Relaxed structures from a DFT study of Y in place of Zr paired with a vacancy of O at the 180° domain wall on (010) in polar orthorhombic (Pca21) ZrO2

They can include metastable forms and reference structures, such as a clean host or a free molecule. Learned potentials proposed many of the starting structures, and made any amorphous part.

The defect with the wall at one place (O111YZr55, charge +1), relaxed in r2SCAN+rVV10:
167
Lattice="5.0826 5.2714 0 -5.0826 5.2714 0 0.0007 0.0002 35.3542" pbc="T T T"
O -1.232 1.374 0.224
O -3.773 6.527 0.223
O 1.31 6.527 0.223
O -1.232 6.646 0.224
Zr 0.071 2.808 1.149
Zr -2.47 5.092 1.148
Zr 2.612 5.092 1.148
Zr 0.071 8.08 1.149
O -3.118 3.305 2.129
O 1.965 3.305 2.128
O -0.577 4.593 2.128
O -0.577 9.865 2.129
O -0.555 1.96 2.902
O -3.097 5.937 2.902
O 1.985 5.937 2.901
O -0.556 7.231 2.901
Zr 0.105 0.165 3.846
Zr 0.104 5.436 3.846
Zr -2.438 7.731 3.846
Zr 2.646 7.732 3.845
O -1.171 3.867 4.836
O -3.712 4.029 4.838
O 1.37 4.028 4.836
O -1.17 9.138 4.837
O -1.158 1.224 5.243
O -1.158 6.498 5.242
O -3.699 6.67 5.243
O 1.383 6.67 5.241
Zr 0.1 2.794 6.187
Zr -2.439 5.101 6.187
Zr 2.64 5.1 6.184
Zr 0.101 8.065 6.185
O -3.139 3.331 7.207
O 1.946 3.328 7.207
O -0.591 4.567 7.201
O -0.603 9.83 7.211
O -0.573 1.938 7.925
O -3.111 5.956 7.926
O 1.969 5.953 7.921
O -0.572 7.21 7.927
Zr 0.121 0.155 8.877
Zr 0.125 5.428 8.882
Zr -2.41 7.74 8.879
Zr 2.662 7.734 8.881
O -1.156 3.855 9.891
O -3.703 4.043 9.901
O 1.393 4.041 9.904
O -1.143 9.118 9.928
O -1.127 1.196 10.287
O -1.125 6.481 10.295
O -3.668 6.683 10.279
O 1.409 6.687 10.274
Zr 0.128 2.779 11.221
Zr -2.432 5.112 11.222
Zr 2.66 5.095 11.248
Zr 0.124 8.05 11.244
O 1.919 3.341 12.304
O -3.158 3.368 12.267
O -0.644 4.527 12.267
O -0.664 9.772 12.386
O -0.565 1.904 12.93
O 1.929 5.991 12.915
O -3.091 5.997 12.976
O -0.568 7.213 12.995
Zr -2.346 2.48 13.879
Zr 0.122 5.387 13.885
Zr -4.88 5.42 13.954
Zr -2.356 7.767 13.968
O 1.433 4.087 14.933
O -1.096 3.773 14.993
O -3.643 4.024 14.967
O 1.455 6.68 15.239
O -1.093 6.395 15.304
O 3.975 6.398 15.279
O -3.642 6.74 15.319
O -1.105 9.089 15.366
Zr -2.418 5.122 16.337
Zr 2.545 5.196 16.255
Zr 0.242 7.866 16.341
Zr 0.146 2.773 16.373
O 1.907 3.525 17.399
O -0.693 4.513 17.383
O -3.457 3.595 17.503
O -0.854 1.748 17.824
O -3.155 6.166 17.909
O 1.698 6.17 17.856
O -0.699 7.325 18.013
Y -4.899 5.425 19.092
Zr 0.057 5.451 19.071
Zr -2.475 7.784 19.088
Zr 2.608 7.76 19.096
O -1.139 3.861 19.994
O 1.368 4.1 20.026
O -1.178 9.123 20.03
O -3.632 4 20.138
O -1.226 1.319 20.446
O -1.183 6.501 20.401
O -3.702 6.7 20.443
O 1.344 6.676 20.375
Zr 0.09 2.81 21.436
Zr 2.649 5.123 21.428
Zr 0.102 8.083 21.438
Zr -2.422 5.1 21.467
O -3.115 3.308 22.428
O 1.978 3.32 22.372
O -0.568 4.599 22.375
O -0.561 9.884 22.361
O 1.942 5.957 23.134
O -0.602 7.225 23.134
O -0.581 1.965 23.157
O -3.135 5.952 23.152
Zr 0.064 0.177 24.137
Zr 0.065 5.454 24.141
Zr -2.484 7.741 24.128
Zr 2.608 7.733 24.152
O 3.843 4.014 25.05
O 1.301 3.899 25.057
O -1.238 4.02 25.059
O 1.301 9.168 25.071
O -1.208 1.256 25.51
O 1.329 1.378 25.502
O -1.212 6.539 25.499
O 1.328 6.643 25.503
Zr 0.033 2.815 26.457
Zr -2.511 5.1 26.455
Zr 2.575 5.093 26.457
Zr 0.029 8.086 26.458
O -1.867 3.305 27.404
O -4.409 4.606 27.41
O 0.676 4.604 27.407
O -1.867 8.576 27.405
O 0.672 1.964 28.185
O -1.869 5.946 28.184
O 3.211 5.944 28.187
O 0.671 7.235 28.184
Zr 0.017 0.172 29.156
Zr 0.018 5.443 29.155
Zr -2.524 7.736 29.156
Zr 2.559 7.737 29.154
O 1.286 3.878 30.109
O -1.255 4.029 30.108
O 3.827 4.028 30.108
O 1.286 9.149 30.109
O -1.254 1.393 30.529
O -3.794 6.515 30.528
O 1.288 6.514 30.528
O -1.254 6.664 30.528
Zr 0.018 2.806 31.489
Zr -2.523 5.099 31.488
Zr 2.559 5.1 31.488
Zr 0.018 8.078 31.489
O -1.869 3.307 32.451
O -4.41 4.599 32.451
O 0.672 4.599 32.451
O -1.87 8.578 32.451
O 0.68 1.966 33.23
O -1.861 5.938 33.23
O 3.222 5.938 33.23
O 0.68 7.237 33.23
Zr 0.038 0.175 34.187
Zr 0.038 5.447 34.187
Zr -2.504 7.728 34.186
Zr 2.579 7.728 34.187
O -1.204 3.894 35.131
O -3.746 4.008 35.132
O 1.337 4.008 35.131
O -1.204 9.165 35.131

The defect with the wall at one place (O111YZr55, charge +1), relaxed in r2SCAN+rVV10:
167
Lattice="5.0826 5.2714 0 -5.0826 5.2714 0 0.0007 0.0002 35.3542" pbc="T T T"
O -1.237 1.367 0.222
O -3.78 6.52 0.225
O 1.302 6.52 0.225
O -1.237 6.639 0.222
Zr 0.063 2.805 1.148
Zr 0.063 8.077 1.147
Zr -2.479 5.09 1.151
Zr 2.603 5.09 1.152
O -3.129 3.307 2.125
O 1.954 3.307 2.126
O -0.584 4.597 2.125
O -0.585 9.868 2.125
O -0.57 1.969 2.899
O -3.109 5.943 2.901
O 1.973 5.943 2.901
O -0.57 7.24 2.9
Zr 0.086 0.176 3.843
Zr 0.085 5.448 3.844
Zr -2.454 7.741 3.848
Zr 2.628 7.742 3.847
O -1.192 3.884 4.831
O -3.732 4.043 4.83
O 1.352 4.043 4.831
O -1.192 9.155 4.833
O -1.179 1.242 5.237
O 1.361 1.415 5.239
O -1.179 6.514 5.24
O 1.361 6.685 5.238
Zr 0.076 2.814 6.179
Zr -2.465 5.121 6.185
Zr 2.619 5.122 6.182
Zr 0.08 8.086 6.182
O -3.159 3.352 7.195
O 1.913 3.36 7.203
O -0.619 4.59 7.201
O -0.621 9.86 7.199
O -0.602 1.968 7.912
O -3.14 5.982 7.918
O 1.941 5.984 7.921
O -0.598 7.239 7.92
Zr 0.089 0.189 8.874
Zr 0.1 5.458 8.872
Zr -2.45 7.771 8.874
Zr 2.636 7.766 8.878
O -1.181 3.886 9.897
O -3.73 4.071 9.887
O 1.365 4.087 9.917
O -1.197 9.158 9.892
O -1.168 1.239 10.26
O 1.378 1.462 10.272
O -1.159 6.517 10.271
O 1.382 6.724 10.292
Zr 0.083 2.833 11.235
Zr -2.447 5.152 11.212
Zr 2.624 5.163 11.244
Zr 0.07 8.093 11.217
O -3.248 3.425 12.286
O -0.663 4.588 12.306
O -0.673 9.833 12.256
O 1.833 3.44 12.362
O -0.67 1.941 12.886
O -3.136 6.041 12.899
O 1.92 5.998 13.003
O -0.6 7.211 12.968
Zr 0.166 0.188 13.855
Zr -2.453 2.563 13.892
Zr -2.376 7.819 13.927
Zr 0.135 5.443 13.968
O -1.162 3.859 14.951
O -3.675 4.19 15.039
O -1.116 9.198 14.957
O -1.124 1.24 15.2
O 1.37 1.558 15.175
O 1.375 4.16 15.328
O -1.152 6.497 15.335
O 1.386 6.882 15.324
Zr -0.005 2.697 16.273
Zr 2.7 5.385 16.346
Zr -2.438 5.211 16.365
Zr 0.014 8.108 16.358
O -0.755 4.375 17.391
O 3.702 4.089 17.534
O -3.562 3.731 17.564
O -1.077 1.687 17.7
O -3.433 6.627 17.671
O 1.659 6.022 17.959
O -0.755 6.989 17.97
Y -4.997 5.32 18.942
Zr 0.002 5.37 19.085
Zr -2.353 7.723 19.134
Zr 2.511 7.665 19.102
O 1.287 3.818 19.832
O -1.28 3.957 20.007
O 1.315 9.036 20.144
O -1.237 9.216 20.147
O -1.228 6.506 20.426
O 1.289 6.537 20.426
O -3.707 6.566 20.386
O 3.819 6.567 20.368
Zr 0.036 2.718 21.367
Zr -2.53 5.025 21.442
Zr 2.578 5.064 21.424
Zr 0.027 8.027 21.476
O 0.697 4.529 22.297
O -1.808 3.257 22.393
O -1.857 8.539 22.415
O 0.715 9.799 22.426
O 0.707 1.887 23.093
O -1.817 5.908 23.118
O 3.257 5.91 23.105
O 0.726 7.145 23.142
Zr 0.023 0.122 24.138
Zr 0.03 5.369 24.1
Zr -2.521 7.683 24.128
Zr 2.574 7.697 24.126
O 1.279 3.817 25.058
O -1.256 3.995 25.079
O 3.825 3.995 25.08
O 1.289 9.085 25.083
O -1.248 1.36 25.473
O 1.295 6.444 25.475
O -3.791 6.458 25.479
O -1.239 6.616 25.47
Zr 0.022 2.762 26.465
Zr -2.516 5.058 26.467
Zr 2.562 5.06 26.466
Zr 0.022 8.021 26.458
O -1.832 3.282 27.436
O 0.707 4.538 27.433
O -1.839 8.546 27.429
O 0.705 9.81 27.434
O 0.713 1.903 28.163
O -1.829 5.924 28.165
O 3.254 5.925 28.162
O 0.715 7.173 28.163
Zr 0.026 0.129 29.155
Zr 0.026 5.402 29.158
Zr -2.517 7.706 29.159
Zr 2.565 7.705 29.161
O 1.288 3.839 30.116
O -1.255 4.005 30.116
O 3.828 4.005 30.114
O 1.289 9.11 30.117
O -1.251 1.366 30.525
O -3.793 6.479 30.526
O 1.289 6.479 30.526
O -1.25 6.638 30.525
Zr 0.017 2.78 31.491
Zr -2.524 5.075 31.495
Zr 2.559 5.074 31.495
Zr 0.017 8.051 31.492
O -1.869 3.284 32.455
O -4.413 4.578 32.453
O 0.67 4.577 32.453
O -1.869 8.555 32.454
O 0.681 1.947 33.23
O -1.863 5.922 33.231
O 3.219 5.922 33.23
O 0.681 7.218 33.23
Zr 0.033 0.162 34.188
Zr 0.033 5.433 34.187
Zr -2.509 7.716 34.191
Zr 2.574 7.716 34.191
O -1.211 3.886 35.132
O -3.751 4 35.129
O 1.332 4 35.129
O -1.211 9.157 35.132
